Relaxed surfaces of BeSiP2 (I-42d)

Miller indices refer to the conventional cell with roughly a = 5.1 Å, c = 10.1 Å. A slab's termination, or an adsorbate's site, needn't be the most stable one. Unless it was free, the lattice is the bulk crystal's, which may come from another functional.

A (110) slab with H added as an adsorbate (Be6HP12Si6, net moment 1 μB), relaxed in r2SCAN with the first 12 atoms held:
25
Lattice="6.2533 0 0 -2.0658 5.9022 0 0 0 22.8626" pbc="T T F"
P 2.039 5.142 5.426
P 0.001 2.239 5.556
Si 5.947 0.098 6.068
Be 1.921 3.126 6.054
P 3.167 2.126 7.443
Si -0.98 2.925 7.444
Be 1.173 5.858 7.37
P -0.894 5.173 7.488
P 2.187 5.159 9.195
P 0.023 2.155 9.33
Si 2.151 2.905 9.308
Be -2.01 5.886 9.278
P -1.003 5.104 11.047
P 3.241 2.211 11.15
Be -0.96 2.929 11.096
Si 1.122 5.858 11.061
P 0.106 2.228 12.838
Be 2.156 2.911 12.912
P 2.156 5.079 12.924
Si -1.97 5.88 12.951
Be 2.947 0.071 14.383
P 3.265 2.119 14.562
Si -0.943 2.999 14.683
P -1.038 5.23 14.882
H -0.227 2.503 15.887

A (110) slab with H added as an adsorbate (Be6HP12Si6, net moment 1 μB), relaxed in r2SCAN with the first 12 atoms held:
25
Lattice="6.2533 0 0 -2.0658 5.9022 0 0 0 22.8626" pbc="T T F"
P 2.039 5.142 5.426
P 0.001 2.239 5.556
Si 5.947 0.098 6.068
Be 1.921 3.126 6.054
P 3.167 2.126 7.443
Si -0.98 2.925 7.444
Be 1.173 5.858 7.37
P -0.894 5.173 7.488
P 2.187 5.159 9.195
P 0.023 2.155 9.33
Si 2.151 2.905 9.308
Be -2.01 5.886 9.278
P -0.989 5.095 11.024
Be -0.983 2.92 11.088
Si 1.131 5.87 11.061
P 3.214 2.218 11.176
Si 0.034 0.024 12.837
P 0.097 2.258 12.85
P 2.142 5.076 12.936
Be 2.189 2.87 13.013
Be 3.048 0.283 14.346
P -0.873 5.099 14.616
Si 5.127 2.818 14.663
P 3.033 2.253 14.949
H -1.649 5.57 15.701

A (110) slab with H added as an adsorbate (Be6HP12Si6, net moment 1 μB), relaxed in r2SCAN with the first 12 atoms held:
25
Lattice="6.2533 0 0 -2.0658 5.9022 0 0 0 22.8626" pbc="T T F"
P 2.039 5.142 5.426
P 0.001 2.239 5.556
Si 5.947 0.098 6.068
Be 1.921 3.126 6.054
P 3.167 2.126 7.443
Si -0.98 2.925 7.444
Be 1.173 5.858 7.37
P -0.894 5.173 7.488
P 2.187 5.159 9.195
P 0.023 2.155 9.33
Si 2.151 2.905 9.308
Be -2.01 5.886 9.278
P -1.007 5.107 11.05
Be -0.974 2.934 11.084
Si 1.12 5.856 11.059
P 3.234 2.208 11.151
P 0.096 2.235 12.842
Be 2.149 2.907 12.894
P 2.146 5.077 12.929
Si -1.984 5.885 12.95
Be 2.935 0.095 14.355
P 3.227 2.15 14.644
Si -0.954 3.015 14.664
P -1.039 5.244 14.885
H 2.62 2.659 15.813
